Relaxed structures from a DFT study of these cases:
- the reaction OH* + BuPO3H2 → O2P(OH)Bu* + H2O (BuPO3H2 = butylphosphonic acid) on amorphous Ta2O5 with 4.7 OH per nm²
- the reaction BuPO3H2 → O2P(OH)Bu* + H* (by O-H scission; BuPO3H2 = butylphosphonic acid) on amorphous Ta2O5 with 4.7 OH per nm²
- butylphosphonic acid adsorbed on amorphous Ta2O5 with 4.7 OH per nm²
- the reaction BuPO3H2 → PC4H10O3* + H* (BuPO3H2 = butylphosphonic acid) on amorphous Ta2O5 with 4.7 OH per nm²

They can include metastable forms and reference structures, such as a clean host or a free molecule. Learned potentials proposed many of the starting structures, and made any amorphous part.

A slab (C4H23O69PTa24), relaxed in r2SCAN+rVV10 with the first 49 atoms held:
121
Lattice="11.1278 0 0 -0.443 11.4116 0 0 0 35" pbc="T T F"
H 3.724 9.519 6
H 2.882 7.387 6.176
O 2.842 9.295 6.318
O 2.924 6.495 6.567
H 0.595 9.244 6.573
H 1.854 0.684 7.546
O 0.745 9.534 7.479
H 6.773 5.905 7.679
O 9.882 7.999 7.74
O 7.698 6.181 7.752
O 4.599 10.292 7.785
O 2.536 0.328 8.125
O 4.84 5.154 8.054
Ta 2.679 9.712 8.248
Ta 3.183 6.081 8.387
O 7.596 0.341 8.471
O 9.711 10.951 8.577
H 5.228 4.592 8.747
O 1.61 5.16 8.701
O 10.525 2.332 8.774
O 10.202 5.142 8.752
Ta 9.133 6.652 8.841
O 3.209 7.957 8.753
Ta 5.841 0.005 9.033
O 1.934 2.64 8.963
Ta 10.502 9.309 9.037
O 4.866 1.625 9.154
Ta 9.224 1.087 9.33
Ta 0.372 3.85 9.551
O 7.918 2.576 9.663
O 1.227 9.526 9.707
Ta 3.028 1.444 9.814
O 8.508 8.423 9.819
O 3.427 10.754 9.916
O -0.254 7.551 10.128
O 3.652 5.792 10.381
O 8.093 5.994 10.474
O 5.946 4.169 10.618
O 5.814 10.594 10.649
Ta 7.89 4.029 10.814
O 9.86 3.814 10.904
O 9.649 0.663 11.041
O 5.704 8.032 10.97
O 10.435 9.963 11.014
O 1.763 1.004 11.234
O 3.557 2.826 11.165
O 1.224 3.877 11.188
Ta 7.494 7.897 11.373
O 2.809 8.551 11.393
Ta 0.809 8.43 11.544
Ta 4.331 4.611 11.552
Ta 4.376 9.516 11.605
Ta 0.242 -0.001 12.209
O 1.212 6.757 12.397
O 7.711 9.414 12.461
O 3.759 11.21 12.5
O -0.05 2.033 12.565
O 7.99 3.489 12.567
Ta 1.937 2.732 12.72
O 10.203 8.099 12.72
O 1 9.987 12.718
O 5.37 5.511 12.898
Ta 10.007 3.577 12.994
O 2.916 4.603 12.952
O 9.923 5.421 13.02
O 7.691 6.829 13.013
O 4.832 9.014 13.341
O 3.558 2.295 13.685
O 9.724 11.1 13.7
O 1.62 0.875 13.764
O 0.779 3.934 13.845
Ta 1.748 5.849 14.009
Ta 3.465 0.38 14.066
Ta 9.652 7.019 14.088
Ta 8.216 10.155 14.148
O 3.06 7.184 14.203
O 6.734 11.337 14.207
Ta 6.483 5.944 14.345
O 9.308 3.154 14.716
O 0.155 6.669 14.909
O 8.657 8.496 14.973
O 2.918 10.088 15.018
Ta 4.008 8.542 15.136
O 8.329 5.708 15.219
O 6.311 4.297 15.271
O 5.648 7.247 15.289
O 4.843 0.825 15.42
O 2.361 5.307 15.816
Ta 6.556 0.409 15.988
Ta 8.141 3.856 16.031
O 5.418 9.737 16.147
O 7.373 2.066 16.242
O 7.988 10.761 16.162
H 1.885 4.641 16.32
H 5.096 3.823 16.37
H 6.116 9.15 16.464
H 2.921 6.904 16.702
O 3.303 7.805 16.752
H 8.393 10.322 16.913
O 4.732 3.595 17.267
O 9.578 4.04 17.272
O 7.102 4.309 17.837
O 6.319 0.285 17.965
H 4.905 6.55 18.08
H 9.423 4.352 18.166
H 5.418 10.938 18.341
P 5.785 3.801 18.404
H 4.482 9.03 18.59
H 6.085 1.611 18.707
H 6.397 6.648 18.998
C 5.327 6.432 19.083
O 5.915 2.485 19.21
H 5.991 9.084 19.537
C 5.152 4.992 19.567
C 4.917 8.876 19.581
H 4.096 4.751 19.725
C 4.671 7.438 20.021
H 3.594 7.248 20.055
H 4.466 9.588 20.274
H 5.664 4.829 20.52
H 5.049 7.288 21.039

A slab (C4H23O69PTa24), relaxed in r2SCAN+rVV10 with the first 49 atoms held:
121
Lattice="11.1278 0 0 -0.443 11.4116 0 0 0 35" pbc="T T F"
H 3.724 9.519 6
H 2.882 7.387 6.176
O 2.842 9.295 6.318
O 2.924 6.495 6.567
H 0.595 9.244 6.573
H 1.854 0.684 7.546
O 0.745 9.534 7.479
H 6.773 5.905 7.679
O 9.882 7.999 7.74
O 7.698 6.181 7.752
O 4.599 10.292 7.785
O 2.536 0.328 8.125
O 4.84 5.154 8.054
Ta 2.679 9.712 8.248
Ta 3.183 6.081 8.387
O 7.596 0.341 8.471
O 9.711 10.951 8.577
H 5.228 4.592 8.747
O 1.61 5.16 8.701
O 10.525 2.332 8.774
O 10.202 5.142 8.752
Ta 9.133 6.652 8.841
O 3.209 7.957 8.753
Ta 5.841 0.005 9.033
O 1.934 2.64 8.963
Ta 10.502 9.309 9.037
O 4.866 1.625 9.154
Ta 9.224 1.087 9.33
Ta 0.372 3.85 9.551
O 7.918 2.576 9.663
O 1.227 9.526 9.707
Ta 3.028 1.444 9.814
O 8.508 8.423 9.819
O 3.427 10.754 9.916
O -0.254 7.551 10.128
O 3.652 5.792 10.381
O 8.093 5.994 10.474
O 5.946 4.169 10.618
O 5.814 10.594 10.649
Ta 7.89 4.029 10.814
O 9.86 3.814 10.904
O 9.649 0.663 11.041
O 5.704 8.032 10.97
O 10.435 9.963 11.014
O 1.763 1.004 11.234
O 3.557 2.826 11.165
O 1.224 3.877 11.188
Ta 7.494 7.897 11.373
O 2.809 8.551 11.393
Ta 0.82 8.472 11.542
Ta 4.327 4.604 11.554
Ta 4.322 9.599 11.638
Ta 0.219 0.003 12.233
O -0.055 2.038 12.524
O 1.373 6.812 12.512
O 7.69 9.399 12.494
O 8.018 3.591 12.606
Ta 1.967 2.671 12.707
O 10.302 8.065 12.742
O 1.009 9.984 12.707
O 3.69 11.061 12.701
Ta 10.063 3.61 12.94
O 5.427 5.4 12.923
O 2.945 4.599 12.978
O 10.051 5.443 12.971
O 7.748 6.812 13.027
O 4.837 8.793 13.293
O 1.591 0.866 13.678
O 3.567 2.24 13.683
O 9.749 10.998 13.69
O 0.807 3.911 13.828
Ta 1.728 5.819 14.02
Ta 9.677 7.022 14.112
O 7.491 0.267 14.182
Ta 8.167 10.153 14.186
Ta 6.598 5.787 14.334
Ta 3.399 0.412 14.355
O 9.421 3.017 14.698
O 3.029 7.02 14.756
O 0.179 6.575 14.965
O 8.761 8.484 15.014
O 8.467 5.604 15.148
Ta 4.236 8.467 15.076
O 3.129 9.954 15.061
O 5.078 0.815 15.309
O 5.738 7.019 15.328
O 6.467 4.202 15.389
O 6.193 9.628 15.351
Ta 8.264 3.708 15.945
O 2.23 4.736 15.855
Ta 6.746 0.406 15.988
O 2.5 0.901 16.102
H 6.529 9.101 16.088
H 1.725 3.92 16.242
O 8.311 10.932 16.174
H 10.669 0.492 16.449
O 7.489 2.053 16.545
H 2.773 5.143 16.533
O 0.953 2.809 16.845
H 8.549 10.344 16.897
O 0.227 0.385 17.129
P 1.442 1.404 17.09
O 4.368 8.548 17.06
O 9.208 4.142 17.516
H 4.855 7.838 17.488
H 10.133 3.855 17.6
O 5.773 11.006 17.629
H 5.217 10.205 17.676
H 4.128 1.751 17.883
C 2.208 1.204 18.694
H 3.304 3.066 18.707
H 2.399 0.135 18.827
C 3.521 1.993 18.761
H 6.262 2.189 19.166
H 1.508 1.519 19.472
C 4.333 1.701 20.016
C 5.65 2.464 20.028
H 5.48 3.544 19.989
H 4.535 0.626 20.062
H 3.743 1.948 20.904
H 6.229 2.253 20.928

A slab (C4H23O69PTa24), relaxed in r2SCAN+rVV10 with the first 49 atoms held:
121
Lattice="11.1278 0 0 -0.443 11.4116 0 0 0 35" pbc="T T F"
H 3.724 9.519 6
H 2.882 7.387 6.176
O 2.842 9.295 6.318
O 2.924 6.495 6.567
H 0.595 9.244 6.573
H 1.854 0.684 7.546
O 0.745 9.534 7.479
H 6.773 5.905 7.679
O 9.882 7.999 7.74
O 7.698 6.181 7.752
O 4.599 10.292 7.785
O 2.536 0.328 8.125
O 4.84 5.154 8.054
Ta 2.679 9.712 8.248
Ta 3.183 6.081 8.387
O 7.596 0.341 8.471
O 9.711 10.951 8.577
H 5.228 4.592 8.747
O 1.61 5.16 8.701
O 10.525 2.332 8.774
O 10.202 5.142 8.752
Ta 9.133 6.652 8.841
O 3.209 7.957 8.753
Ta 5.841 0.005 9.033
O 1.934 2.64 8.963
Ta 10.502 9.309 9.037
O 4.866 1.625 9.154
Ta 9.224 1.087 9.33
Ta 0.372 3.85 9.551
O 7.918 2.576 9.663
O 1.227 9.526 9.707
Ta 3.028 1.444 9.814
O 8.508 8.423 9.819
O 3.427 10.754 9.916
O -0.254 7.551 10.128
O 3.652 5.792 10.381
O 8.093 5.994 10.474
O 5.946 4.169 10.618
O 5.814 10.594 10.649
Ta 7.89 4.029 10.814
O 9.86 3.814 10.904
O 9.649 0.663 11.041
O 5.704 8.032 10.97
O 10.435 9.963 11.014
O 1.763 1.004 11.234
O 3.557 2.826 11.165
O 1.224 3.877 11.188
Ta 7.494 7.897 11.373
O 2.809 8.551 11.393
Ta 0.802 8.461 11.539
Ta 4.34 4.624 11.554
Ta 4.379 9.504 11.6
Ta 0.229 0.016 12.219
O 1.294 6.76 12.419
O 7.707 9.404 12.476
O 3.8 11.164 12.539
O -0.049 2.035 12.58
O 7.988 3.495 12.568
Ta 1.952 2.714 12.713
O 1.009 10.001 12.701
O 5.371 5.622 12.809
O 10.28 8.07 12.753
Ta 9.98 3.566 13.036
O 2.932 4.593 12.972
O 9.981 5.412 13.028
O 7.749 6.823 12.986
O 4.789 8.907 13.34
O 3.573 2.26 13.665
O 9.711 11.105 13.692
O 1.63 0.86 13.772
O 0.796 3.906 13.864
Ta 1.681 5.82 13.964
Ta 3.485 0.356 14.094
Ta 9.644 7.004 14.118
Ta 8.193 10.179 14.168
O 6.721 11.35 14.245
Ta 6.515 5.906 14.29
O 2.976 7.052 14.545
O 9.29 3.2 14.749
O 6.377 4.194 14.999
O 0.158 6.605 14.953
O 8.676 8.511 14.965
O 2.94 10.012 14.986
Ta 4.075 8.502 15.143
O 8.336 5.746 15.201
O 5.641 7.157 15.278
O 4.824 0.775 15.464
O 2.257 4.893 15.867
O 5.518 9.659 16.048
Ta 6.557 0.405 16.076
Ta 8.024 3.866 16.064
H 1.769 4.1 16.111
O 8.018 10.795 16.173
O 7.353 2.073 16.339
H 3.16 4.878 16.369
H 6.177 9.087 16.46
H 8.408 10.353 16.932
O 3.603 7.99 17.01
H 2.875 7.369 17.121
O 4.35 4.754 17.188
O 9.408 4.047 17.372
O 6.903 4.726 17.542
H 4.832 7.178 17.844
O 6.297 0.089 17.948
P 5.502 5.129 18.056
H 9.301 4.535 18.192
O 5.559 6.69 18.318
H 5.433 10.719 18.313
H 5.291 3.283 19.495
C 5.374 4.361 19.672
H 4.425 4.689 20.108
H 7.467 4.301 20.156
C 6.539 4.664 20.61
H 6.649 5.748 20.722
H 6.253 2.941 21.861
C 6.369 4.024 21.983
H 5.439 4.383 22.435
H 8.476 3.94 22.488
C 7.541 4.317 22.909
H 7.658 5.392 23.063
H 7.407 3.854 23.888

A slab (C4H23O69PTa24), relaxed in r2SCAN+rVV10 with the first 49 atoms held:
121
Lattice="11.1278 0 0 -0.443 11.4116 0 0 0 35" pbc="T T F"
H 3.724 9.519 6
H 2.882 7.387 6.176
O 2.842 9.295 6.318
O 2.924 6.495 6.567
H 0.595 9.244 6.573
H 1.854 0.684 7.546
O 0.745 9.534 7.479
H 6.773 5.905 7.679
O 9.882 7.999 7.74
O 7.698 6.181 7.752
O 4.599 10.292 7.785
O 2.536 0.328 8.125
O 4.84 5.154 8.054
Ta 2.679 9.712 8.248
Ta 3.183 6.081 8.387
O 7.596 0.341 8.471
O 9.711 10.951 8.577
H 5.228 4.592 8.747
O 1.61 5.16 8.701
O 10.525 2.332 8.774
O 10.202 5.142 8.752
Ta 9.133 6.652 8.841
O 3.209 7.957 8.753
Ta 5.841 0.005 9.033
O 1.934 2.64 8.963
Ta 10.502 9.309 9.037
O 4.866 1.625 9.154
Ta 9.224 1.087 9.33
Ta 0.372 3.85 9.551
O 7.918 2.576 9.663
O 1.227 9.526 9.707
Ta 3.028 1.444 9.814
O 8.508 8.423 9.819
O 3.427 10.754 9.916
O -0.254 7.551 10.128
O 3.652 5.792 10.381
O 8.093 5.994 10.474
O 5.946 4.169 10.618
O 5.814 10.594 10.649
Ta 7.89 4.029 10.814
O 9.86 3.814 10.904
O 9.649 0.663 11.041
O 5.704 8.032 10.97
O 10.435 9.963 11.014
O 1.763 1.004 11.234
O 3.557 2.826 11.165
O 1.224 3.877 11.188
Ta 7.494 7.897 11.373
O 2.809 8.551 11.393
Ta 4.326 4.611 11.549
Ta 0.805 8.429 11.553
Ta 4.371 9.519 11.589
Ta -0.232 11.404 12.235
O 1.247 6.775 12.432
O -0.047 2.027 12.548
O 7.695 9.37 12.515
O 3.757 11.162 12.526
O 8.007 3.534 12.594
Ta 1.954 2.702 12.711
O 10.223 8.108 12.732
O 0.999 9.994 12.716
O 5.367 5.543 12.859
Ta 10.049 3.59 12.98
O 2.931 4.581 12.961
O 10.003 5.431 12.968
O 7.731 6.795 12.967
O 4.857 8.99 13.34
O 3.562 2.232 13.648
O 9.667 11.079 13.701
O 1.587 0.864 13.784
O 0.803 3.91 13.848
Ta 1.748 5.817 14.03
Ta 3.426 0.326 14.088
Ta 9.668 6.995 14.076
Ta 8.174 10.121 14.224
Ta 6.513 5.937 14.288
O 3.071 7.139 14.28
O 6.672 11.252 14.252
O 9.423 3.152 14.739
O 0.154 6.631 14.929
O 8.659 8.428 15.015
O 2.87 9.983 14.97
O 8.349 5.662 15.12
Ta 4.077 8.532 15.077
O 6.279 4.297 15.247
O 5.762 7.277 15.217
O 4.739 0.764 15.465
Ta 8.003 3.726 15.84
O 2.356 5.274 15.835
Ta 6.46 0.313 16.068
O 7.337 2.002 16.157
O 5.327 9.71 16.166
O 7.92 10.679 16.217
H 1.886 4.618 16.357
H 3.119 6.791 16.665
O 3.622 7.622 16.82
H 8.041 7.255 16.853
H 5.802 9.31 16.948
H 8.061 10.089 16.97
O 8.56 4.221 17.555
H 4.645 7.202 17.639
O 7.927 6.873 17.743
H 8.447 5.162 17.8
O 6.346 0.181 17.95
O 5.417 6.792 18.283
O 6.696 9.009 18.257
H 6.08 10.808 18.487
P 6.722 7.544 18.575
H 7.954 5.164 19.938
H 6.245 5.213 20.312
C 7.171 7.158 20.257
H 8.139 7.63 20.453
C 7.209 5.66 20.567
H 6.432 7.663 20.887
H 8.348 3.393 21.702
C 7.538 5.376 22.028
H 6.634 3.406 22.096
C 7.591 3.882 22.318
H 8.498 5.838 22.279
H 6.789 5.856 22.668
H 7.83 3.685 23.364

A slab (C4H23O69PTa24), relaxed in r2SCAN+rVV10 with the first 49 atoms held:
121
Lattice="11.1278 0 0 -0.443 11.4116 0 0 0 35" pbc="T T F"
H 3.724 9.519 6
H 2.882 7.387 6.176
O 2.842 9.295 6.318
O 2.924 6.495 6.567
H 0.595 9.244 6.573
H 1.854 0.684 7.546
O 0.745 9.534 7.479
H 6.773 5.905 7.679
O 9.882 7.999 7.74
O 7.698 6.181 7.752
O 4.599 10.292 7.785
O 2.536 0.328 8.125
O 4.84 5.154 8.054
Ta 2.679 9.712 8.248
Ta 3.183 6.081 8.387
O 7.596 0.341 8.471
O 9.711 10.951 8.577
H 5.228 4.592 8.747
O 1.61 5.16 8.701
O 10.525 2.332 8.774
O 10.202 5.142 8.752
Ta 9.133 6.652 8.841
O 3.209 7.957 8.753
Ta 5.841 0.005 9.033
O 1.934 2.64 8.963
Ta 10.502 9.309 9.037
O 4.866 1.625 9.154
Ta 9.224 1.087 9.33
Ta 0.372 3.85 9.551
O 7.918 2.576 9.663
O 1.227 9.526 9.707
Ta 3.028 1.444 9.814
O 8.508 8.423 9.819
O 3.427 10.754 9.916
O -0.254 7.551 10.128
O 3.652 5.792 10.381
O 8.093 5.994 10.474
O 5.946 4.169 10.618
O 5.814 10.594 10.649
Ta 7.89 4.029 10.814
O 9.86 3.814 10.904
O 9.649 0.663 11.041
O 5.704 8.032 10.97
O 10.435 9.963 11.014
O 1.763 1.004 11.234
O 3.557 2.826 11.165
O 1.224 3.877 11.188
Ta 7.494 7.897 11.373
O 2.809 8.551 11.393
Ta 0.811 8.465 11.528
Ta 4.34 4.609 11.55
Ta 4.381 9.513 11.611
Ta 0.241 0.009 12.215
O 1.257 6.732 12.361
O 7.725 9.409 12.462
O 3.81 11.22 12.52
O -0.041 2.023 12.572
O 7.961 3.527 12.565
Ta 1.937 2.722 12.721
O 1.013 9.996 12.702
O 10.281 8.079 12.754
O 5.395 5.477 12.903
Ta 9.991 3.56 13.013
O 2.928 4.608 12.971
O 9.959 5.417 13.036
O 7.718 6.835 13.011
O 4.794 8.956 13.337
O 3.556 2.33 13.729
O 9.741 11.097 13.702
O 1.661 0.868 13.757
O 0.78 3.92 13.83
Ta 1.694 5.858 13.927
Ta 3.527 0.404 14.09
Ta 9.668 7.004 14.114
Ta 8.218 10.169 14.157
O 6.765 11.36 14.234
Ta 6.519 5.914 14.348
O 2.983 7.142 14.379
O 9.252 3.08 14.649
O 0.19 6.613 14.953
O 8.675 8.496 14.964
O 2.958 10.09 14.994
O 8.369 5.724 15.195
Ta 4.035 8.539 15.168
O 6.379 4.29 15.316
O 5.633 7.192 15.275
O 4.891 0.834 15.45
H 2.965 4.186 15.747
O 2.389 4.955 15.829
O 5.516 9.703 16.033
Ta 6.612 0.418 16.065
Ta 8.14 3.862 16.066
H -0.094 10.634 16.139
O 8.056 10.782 16.162
O 7.451 2.074 16.337
H 6.174 9.12 16.431
H 10.981 1.621 16.741
H 1.786 4.832 16.673
O 9.954 4.092 16.861
O 3.43 8.019 16.901
H 8.466 10.334 16.907
H 1.41 10.57 17.048
C 0.326 10.465 17.136
H 2.98 7.223 17.195
H 0.131 9.428 17.419
H 1.413 1.718 17.544
C 0.353 1.49 17.707
O 6.358 0.113 17.94
O 7.657 4.44 17.892
O 1.055 4.743 17.913
P 10.829 4.16 18.134
C 0.202 0.038 18.15
H 6.736 4.385 18.165
H 5.478 10.758 18.319
H 9.821 11.256 18.327
C 10.898 2.468 18.731
H 9.869 2.184 18.981
H 9.054 4.932 18.972
H 0.248 11.307 19.12
O 10.012 5.008 19.188
H 0.343 2.457 19.663

A slab (C4H23O69PTa24), relaxed in r2SCAN+rVV10 with the first 49 atoms held:
121
Lattice="11.1278 0 0 -0.443 11.4116 0 0 0 35" pbc="T T F"
H 3.724 9.519 6
H 2.882 7.387 6.176
O 2.842 9.295 6.318
O 2.924 6.495 6.567
H 0.595 9.244 6.573
H 1.854 0.684 7.546
O 0.745 9.534 7.479
H 6.773 5.905 7.679
O 9.882 7.999 7.74
O 7.698 6.181 7.752
O 4.599 10.292 7.785
O 2.536 0.328 8.125
O 4.84 5.154 8.054
Ta 2.679 9.712 8.248
Ta 3.183 6.081 8.387
O 7.596 0.341 8.471
O 9.711 10.951 8.577
H 5.228 4.592 8.747
O 1.61 5.16 8.701
O 10.525 2.332 8.774
O 10.202 5.142 8.752
Ta 9.133 6.652 8.841
O 3.209 7.957 8.753
Ta 5.841 0.005 9.033
O 1.934 2.64 8.963
Ta 10.502 9.309 9.037
O 4.866 1.625 9.154
Ta 9.224 1.087 9.33
Ta 0.372 3.85 9.551
O 7.918 2.576 9.663
O 1.227 9.526 9.707
Ta 3.028 1.444 9.814
O 8.508 8.423 9.819
O 3.427 10.754 9.916
O -0.254 7.551 10.128
O 3.652 5.792 10.381
O 8.093 5.994 10.474
O 5.946 4.169 10.618
O 5.814 10.594 10.649
Ta 7.89 4.029 10.814
O 9.86 3.814 10.904
O 9.649 0.663 11.041
O 5.704 8.032 10.97
O 10.435 9.963 11.014
O 1.763 1.004 11.234
O 3.557 2.826 11.165
O 1.224 3.877 11.188
Ta 7.494 7.897 11.373
O 2.809 8.551 11.393
Ta 4.325 4.61 11.547
Ta 0.806 8.429 11.552
Ta 4.371 9.52 11.591
Ta -0.23 11.402 12.235
O 1.246 6.776 12.432
O 7.694 9.366 12.524
O 3.756 11.171 12.523
O -0.049 2.024 12.552
O 8.007 3.535 12.594
Ta 1.952 2.704 12.712
O 10.221 8.112 12.734
O 1 9.993 12.716
O 5.367 5.538 12.858
Ta 10.047 3.588 12.983
O 2.929 4.586 12.959
O 10.009 5.43 12.961
O 7.735 6.792 12.962
O 4.853 9 13.34
O 3.56 2.241 13.654
O 9.672 11.07 13.704
O 1.592 0.864 13.782
O 0.802 3.909 13.848
Ta 1.754 5.819 14.032
Ta 3.433 0.332 14.088
Ta 9.673 6.988 14.07
Ta 8.18 10.116 14.23
Ta 6.516 5.935 14.282
O 3.065 7.151 14.284
O 6.692 11.265 14.26
O 9.417 3.156 14.742
O 0.155 6.626 14.93
O 8.663 8.418 15.032
O 2.877 9.996 14.978
O 8.354 5.653 15.1
Ta 4.079 8.538 15.086
O 5.772 7.291 15.191
O 6.279 4.301 15.256
O 4.757 0.776 15.459
O 2.366 5.267 15.83
Ta 8.002 3.739 15.851
Ta 6.471 0.323 16.073
O 7.349 2.015 16.194
O 5.339 9.722 16.161
O 7.934 10.687 16.224
H 1.914 4.59 16.34
H 3.148 6.803 16.681
H 8.158 7.462 16.733
O 3.663 7.627 16.821
H 5.785 9.324 16.959
H 8.09 10.119 16.988
O 8.554 4.284 17.558
O 8.077 7.028 17.61
H 4.805 7.116 17.605
H 8.554 5.246 17.725
O 6.342 0.181 17.953
O 5.589 6.685 18.151
O 6.655 9.005 18.286
P 6.837 7.532 18.487
H 6.055 10.808 18.495
H 7.535 5.979 20.116
C 7.332 7.055 20.131
H 8.276 7.563 20.346
H 5.342 6.871 20.935
H 6.048 8.464 21.141
C 6.271 7.393 21.18
H 6.951 5.947 22.617
C 6.716 7.016 22.588
H 7.648 7.541 22.824
H 4.732 6.802 23.434
C 5.66 7.343 23.634
H 5.427 8.409 23.634
H 5.993 7.073 24.637

A slab (H12O66Ta24), relaxed in r2SCAN+rVV10 with the first 49 atoms held:
102
Lattice="11.1278 0 0 -0.443 11.4116 0 0 0 35" pbc="T T F"
H 3.724 9.519 6
H 2.882 7.387 6.176
O 2.842 9.295 6.318
O 2.924 6.495 6.567
H 0.595 9.244 6.573
H 1.854 0.684 7.546
O 0.745 9.534 7.479
H 6.773 5.905 7.679
O 9.882 7.999 7.74
O 7.698 6.181 7.752
O 4.599 10.292 7.785
O 2.536 0.328 8.125
O 4.84 5.154 8.054
Ta 2.679 9.712 8.248
Ta 3.183 6.081 8.387
O 7.596 0.341 8.471
O 9.711 10.951 8.577
H 5.228 4.592 8.747
O 1.61 5.16 8.701
O 10.525 2.332 8.774
O 10.202 5.142 8.752
Ta 9.133 6.652 8.841
O 3.209 7.957 8.753
Ta 5.841 0.005 9.033
O 1.934 2.64 8.963
Ta 10.502 9.309 9.037
O 4.866 1.625 9.154
Ta 9.224 1.087 9.33
Ta 0.372 3.85 9.551
O 7.918 2.576 9.663
O 1.227 9.526 9.707
Ta 3.028 1.444 9.814
O 8.508 8.423 9.819
O 3.427 10.754 9.916
O -0.254 7.551 10.128
O 3.652 5.792 10.381
O 8.093 5.994 10.474
O 5.946 4.169 10.618
O 5.814 10.594 10.649
Ta 7.89 4.029 10.814
O 9.86 3.814 10.904
O 9.649 0.663 11.041
O 5.704 8.032 10.97
O 10.435 9.963 11.014
O 1.763 1.004 11.234
O 3.557 2.826 11.165
O 1.224 3.877 11.188
Ta 7.494 7.897 11.373
O 2.809 8.551 11.393
Ta 0.811 8.428 11.544
Ta 4.328 4.613 11.551
Ta 4.378 9.512 11.611
Ta -0.209 11.406 12.216
O 1.217 6.759 12.402
O 7.703 9.411 12.463
O 3.758 11.202 12.509
O -0.043 2.032 12.558
O 8.009 3.509 12.586
Ta 1.952 2.716 12.716
O 10.202 8.101 12.716
O 0.994 9.985 12.723
O 5.369 5.528 12.884
Ta 10.042 3.595 12.976
O 2.923 4.592 12.952
O 9.952 5.434 12.997
O 7.693 6.829 13.002
O 4.824 9.002 13.343
O 3.566 2.274 13.68
O 9.698 11.111 13.692
O 1.615 0.87 13.77
O 0.792 3.927 13.839
Ta 1.75 5.841 14.012
Ta 3.459 0.362 14.077
Ta 9.653 7.023 14.085
O 3.079 7.149 14.203
Ta 8.194 10.157 14.156
O 6.694 11.299 14.242
Ta 6.478 5.966 14.326
O 9.404 3.173 14.752
O 0.153 6.668 14.91
O 8.651 8.492 14.967
O 2.889 10.058 15.008
Ta 3.994 8.527 15.145
O 8.327 5.686 15.159
O 6.274 4.301 15.259
O 5.665 7.261 15.278
O 4.807 0.777 15.465
O 2.333 5.287 15.819
Ta 8.014 3.785 15.857
Ta 6.515 0.348 16.056
O 5.408 9.697 16.141
O 7.346 2.047 16.218
O 7.991 10.758 16.17
H 1.842 4.635 16.325
H 6.086 9.101 16.482
H 2.971 6.871 16.751
O 3.328 7.781 16.757
H 8.389 10.308 16.918
O 8.538 4.221 17.618
O 6.362 0.176 17.965
H 8.402 3.677 18.397
H 5.496 10.86 18.425

A slab (H12O66Ta24), relaxed in r2SCAN+rVV10 with the first 49 atoms held:
102
Lattice="11.1278 0 0 -0.443 11.4116 0 0 0 35" pbc="T T F"
H 3.724 9.519 6
H 2.882 7.387 6.176
O 2.842 9.295 6.318
O 2.924 6.495 6.567
H 0.595 9.244 6.573
H 1.854 0.684 7.546
O 0.745 9.534 7.479
H 6.773 5.905 7.679
O 9.882 7.999 7.74
O 7.698 6.181 7.752
O 4.599 10.291 7.785
O 2.536 0.328 8.125
O 4.84 5.154 8.054
Ta 2.679 9.712 8.248
Ta 3.183 6.081 8.387
O 7.596 0.341 8.471
O 9.711 10.951 8.577
H 5.228 4.593 8.747
O 1.61 5.16 8.701
O 10.525 2.332 8.774
O 10.202 5.142 8.752
Ta 9.133 6.652 8.841
O 3.209 7.957 8.753
Ta 5.841 0.005 9.033
O 1.934 2.64 8.963
Ta 10.502 9.309 9.037
O 4.866 1.625 9.154
Ta 9.224 1.087 9.33
Ta 0.371 3.85 9.551
O 7.918 2.576 9.663
O 1.227 9.525 9.707
Ta 3.028 1.444 9.814
O 8.508 8.423 9.819
O 3.427 10.754 9.916
O -0.254 7.551 10.129
O 3.652 5.793 10.381
O 8.093 5.995 10.474
O 5.946 4.169 10.618
O 5.814 10.594 10.649
Ta 7.89 4.029 10.814
O 9.86 3.814 10.904
O 9.649 0.663 11.041
O 5.704 8.032 10.97
O 10.435 9.963 11.014
O 1.763 1.004 11.234
O 3.557 2.826 11.165
O 1.224 3.877 11.188
Ta 7.494 7.897 11.373
O 2.809 8.551 11.393
Ta 0.818 8.414 11.546
Ta 4.325 4.611 11.551
Ta 4.375 9.521 11.608
Ta -0.2 11.397 12.215
O 1.225 6.729 12.373
O 7.715 9.406 12.469
O 3.77 11.225 12.507
O -0.048 2.024 12.563
O 8.004 3.507 12.582
Ta 1.942 2.721 12.716
O 10.234 8.099 12.744
O 1.003 9.98 12.717
O 2.917 4.61 12.947
O 5.378 5.505 12.892
Ta 10.039 3.592 12.971
O 9.944 5.436 12.995
O 7.703 6.833 13.006
O 4.829 9.024 13.34
O 3.556 2.317 13.715
O 9.715 11.1 13.698
O 1.637 0.875 13.758
O 0.775 3.93 13.813
Ta 1.74 5.848 14.019
Ta 3.489 0.395 14.08
Ta 9.661 7.012 14.094
O 2.977 7.272 14.191
Ta 8.206 10.157 14.164
Ta 6.487 5.962 14.328
O 6.734 11.326 14.252
O 9.386 3.189 14.747
O 0.164 6.623 14.944
O 8.663 8.481 14.973
O 2.896 10.112 15.033
Ta 3.978 8.561 15.131
O 8.333 5.696 15.169
O 5.628 7.248 15.247
O 6.286 4.309 15.291
O 4.854 0.811 15.454
O 2.475 5.178 15.711
H 3.061 4.426 15.827
Ta 8.028 3.782 15.89
Ta 6.545 0.354 16.078
O 5.433 9.706 16.108
O 8.01 10.743 16.182
O 7.378 2.049 16.286
H 6.087 9.103 16.48
H 3.056 6.894 16.801
O 3.374 7.812 16.775
H 8.402 10.283 16.928
O 8.587 4.276 17.619
H 9.07 5.067 17.869
O 6.338 0.14 17.969
H 5.459 10.829 18.423
